Relaxed structures from a DFT study of Re on Ru's site in RuAl (Pm-3m)

They can include metastable forms and reference structures, such as a clean host or a free molecule. Learned potentials proposed many of the starting structures, and made any amorphous part.

A periodic cell (Al64ReRu63, net moment 0.1 μB), relaxed in r2SCAN:
128
Lattice="11.9307 0 0 0 11.9307 0 0 0 11.9307" pbc="T T T"
Re 0 0 0
Ru 2.909 0 0
Ru 5.965 0 0
Ru 9.022 0 0
Ru 0 2.909 0
Ru 2.987 2.987 0
Ru 5.965 2.977 0
Ru 8.943 2.987 0
Ru 0 5.965 0
Ru 2.977 5.965 0
Ru 5.965 5.965 0
Ru 8.954 5.965 0
Ru 2.987 8.943 0
Ru 8.943 8.943 0
Ru 0 9.022 0
Ru 5.965 8.954 0
Al 1.539 1.539 1.539
Al 4.469 1.487 1.487
Al 7.461 1.487 1.487
Al 10.392 1.539 1.539
Al 1.487 4.469 1.487
Al 4.476 4.476 1.487
Al 7.454 4.476 1.487
Al 10.444 4.469 1.487
Al 1.487 7.461 1.487
Al 4.476 7.454 1.487
Al 7.454 7.454 1.487
Al 10.444 7.461 1.487
Al 1.539 10.392 1.539
Al 4.469 10.444 1.487
Al 7.461 10.444 1.487
Al 10.392 10.392 1.539
Ru 0 0 2.909
Ru 2.987 0 2.987
Ru 5.965 0 2.977
Ru 8.943 0 2.987
Ru 0 2.987 2.987
Ru 2.999 2.999 2.999
Ru 5.965 2.982 2.982
Ru 8.932 2.999 2.999
Ru 0 5.965 2.977
Ru 2.982 5.965 2.982
Ru 5.965 5.965 2.979
Ru 8.949 5.965 2.982
Ru 0 8.943 2.987
Ru 2.999 8.932 2.999
Ru 5.965 8.949 2.982
Ru 8.932 8.932 2.999
Al 1.487 1.487 4.469
Al 4.476 1.487 4.476
Al 7.454 1.487 4.476
Al 10.444 1.487 4.469
Al 1.487 4.476 4.476
Al 4.48 4.48 4.48
Al 7.45 4.48 4.48
Al 10.443 4.476 4.476
Al 1.487 7.454 4.476
Al 4.48 7.45 4.48
Al 7.45 7.45 4.48
Al 10.443 7.454 4.476
Al 1.487 10.444 4.469
Al 4.476 10.443 4.476
Al 7.454 10.443 4.476
Al 10.444 10.444 4.469
Ru 0 0 5.965
Ru 2.977 0 5.965
Ru 5.965 0 5.965
Ru 8.954 0 5.965
Ru 0 2.977 5.965
Ru 2.982 2.982 5.965
Ru 5.965 2.979 5.965
Ru 8.949 2.982 5.965
Ru 0 5.965 5.965
Ru 2.979 5.965 5.965
Ru 5.965 5.965 5.965
Ru 8.951 5.965 5.965
Ru 2.982 8.949 5.965
Ru 8.949 8.949 5.965
Ru 0 8.954 5.965
Ru 5.965 8.951 5.965
Al 1.487 1.487 7.461
Al 4.476 1.487 7.454
Al 7.454 1.487 7.454
Al 10.444 1.487 7.461
Al 1.487 4.476 7.454
Al 4.48 4.48 7.45
Al 7.45 4.48 7.45
Al 10.443 4.476 7.454
Al 1.487 7.454 7.454
Al 4.48 7.45 7.45
Al 7.45 7.45 7.45
Al 10.443 7.454 7.454
Al 1.487 10.444 7.461
Al 4.476 10.443 7.454
Al 7.454 10.443 7.454
Al 10.444 10.444 7.461
Ru 2.987 0 8.943
Ru 8.943 0 8.943
Ru 0 2.987 8.943
Ru 2.999 2.999 8.932
Ru 5.965 2.982 8.949
Ru 8.932 2.999 8.932
Ru 2.982 5.965 8.949
Ru 8.949 5.965 8.949
Ru 0 8.943 8.943
Ru 2.999 8.932 8.932
Ru 5.965 8.949 8.949
Ru 8.932 8.932 8.932
Ru 0 0 9.022
Ru 5.965 0 8.954
Ru 0 5.965 8.954
Ru 5.965 5.965 8.951
Al 1.539 1.539 10.392
Al 4.469 1.487 10.444
Al 7.461 1.487 10.444
Al 10.392 1.539 10.392
Al 1.487 4.469 10.444
Al 4.476 4.476 10.443
Al 7.454 4.476 10.443
Al 10.444 4.469 10.444
Al 1.487 7.461 10.444
Al 4.476 7.454 10.443
Al 7.454 7.454 10.443
Al 10.444 7.461 10.444
Al 1.539 10.392 10.392
Al 4.469 10.444 10.444
Al 7.461 10.444 10.444
Al 10.392 10.392 10.392
